Relaxed structures: P42/mnm MoO2(100) on Cmc21 Zn2PN3(100)

2 cells of MoO2(100) on 1 of Zn2PN3(100), with [010] along [001]; the film is strained by +0.5% and +0.2% in the plane and −0.6% along its normal. The learned potential PET-MAD placed the film on the substrate, for up to three pairs of terminations. DFT then relaxed up to 6 Å on each side of the interface, with the rest of the substrate held and the rest of the film rigid, and the same atoms of each slab alone.

The interface (10 Mo, 24 N, 20 O, 8 P and 16 Zn atoms), relaxed in r2SCAN+rVV10:
78
Lattice="4.9199 0 0 0 5.4378 0 0 0 44.8" pbc="T T F"
N 1.987 1.644 6.904
N 4.447 3.795 6.904
Zn 0.092 1.952 6.99
Zn 2.554 3.486 6.992
N 4.109 0.652 8.273
P 2.394 0.882 8.254
P 4.854 4.558 8.255
N 1.65 4.788 8.274
N 1.997 1.648 9.632
N 4.457 3.79 9.632
Zn 0.005 1.855 9.855
Zn 2.465 3.583 9.855
Zn 2.457 0.866 11.405
Zn 4.915 4.571 11.405
N 4.45 1.066 11.609
N 1.99 4.371 11.609
P 4.857 1.851 12.953
N 1.639 2.075 12.953
N 4.099 3.363 12.953
P 2.397 3.587 12.953
N 4.45 1.066 14.297
N 1.99 4.371 14.297
Zn 2.459 0.866 14.487
Zn 4.919 4.572 14.487
Zn 4.919 1.853 16.073
Zn 2.459 3.584 16.073
N 1.99 1.653 16.263
N 4.45 3.785 16.263
N 4.099 0.644 17.607
P 2.397 0.868 17.607
P 4.857 4.57 17.607
N 1.639 4.794 17.607
N 1.993 1.66 18.95
N 4.441 3.784 18.955
Zn 0.005 1.86 19.101
Zn 2.453 3.59 19.204
Zn 2.471 0.828 20.692
Zn 4.913 4.545 20.732
N 4.458 1.046 20.819
N 1.973 4.355 21.052
P 4.835 1.761 22.221
N 1.626 1.994 22.219
N 4.106 3.295 22.26
P 2.405 3.481 22.354
N 4.374 0.948 23.49
Zn 2.474 0.711 23.601
Zn 0.022 4.555 23.645
N 2.057 4.174 23.805
O 1.519 1.625 25.097
O 0.156 4.591 25.628
Mo 1.699 3.537 26.037
Mo 1.407 0.504 26.535
O 2.614 2.119 27.236
O 2.772 4.747 27.2
O 0.307 3.355 27.732
O 0.109 0.684 27.834
Mo 3.982 2.197 28.714
Mo 4.032 4.595 28.761
O 2.947 0.675 29.709
O 2.855 3.398 29.809
O 0.425 2.042 30.166
O 0.426 4.729 30.171
Mo 1.525 0.666 31.176
Mo 1.525 3.385 31.176
O 2.574 2.026 32.276
O 2.574 4.744 32.276
O 0.124 0.664 32.573
O 0.124 3.383 32.573
Mo 3.965 2.023 33.583
Mo 3.965 4.742 33.583
O 2.926 0.665 34.756
O 2.926 3.384 34.756
O 0.387 2.027 35.124
O 0.387 4.746 35.124
Mo 1.542 0.666 35.991
Mo 1.542 3.385 35.991
O 1.704 2.026 37.324
O 1.704 4.745 37.324

The strained slab of P42/mnm MoO2(100) alone (10 Mo and 20 O atoms), relaxed in r2SCAN+rVV10:
30
Lattice="4.9199 0 0 0 5.4378 0 0 0 25.6" pbc="T T F"
O 0.905 1.548 6.716
O 0.909 4.337 6.713
Mo 1.215 2.944 7.998
Mo 1.174 0.222 8.093
O 2.444 1.592 8.773
O 2.444 4.292 8.773
O 4.832 2.943 9.285
O 4.716 0.223 9.36
Mo 3.674 1.718 10.414
Mo 3.675 4.166 10.416
O 2.611 0.224 11.355
O 2.519 2.942 11.442
O 0.104 1.6 11.777
O 0.104 4.283 11.777
Mo 1.184 0.223 12.833
Mo 1.184 2.942 12.833
O 2.234 1.582 13.933
O 2.234 4.301 13.933
O 4.703 0.221 14.23
O 4.703 2.939 14.23
Mo 3.625 1.58 15.239
Mo 3.625 4.299 15.239
O 2.585 0.222 16.413
O 2.585 2.941 16.413
O 0.047 1.584 16.781
O 0.047 4.303 16.781
Mo 1.201 0.222 17.648
Mo 1.201 2.941 17.648
O 1.363 1.583 18.981
O 1.363 4.302 18.981
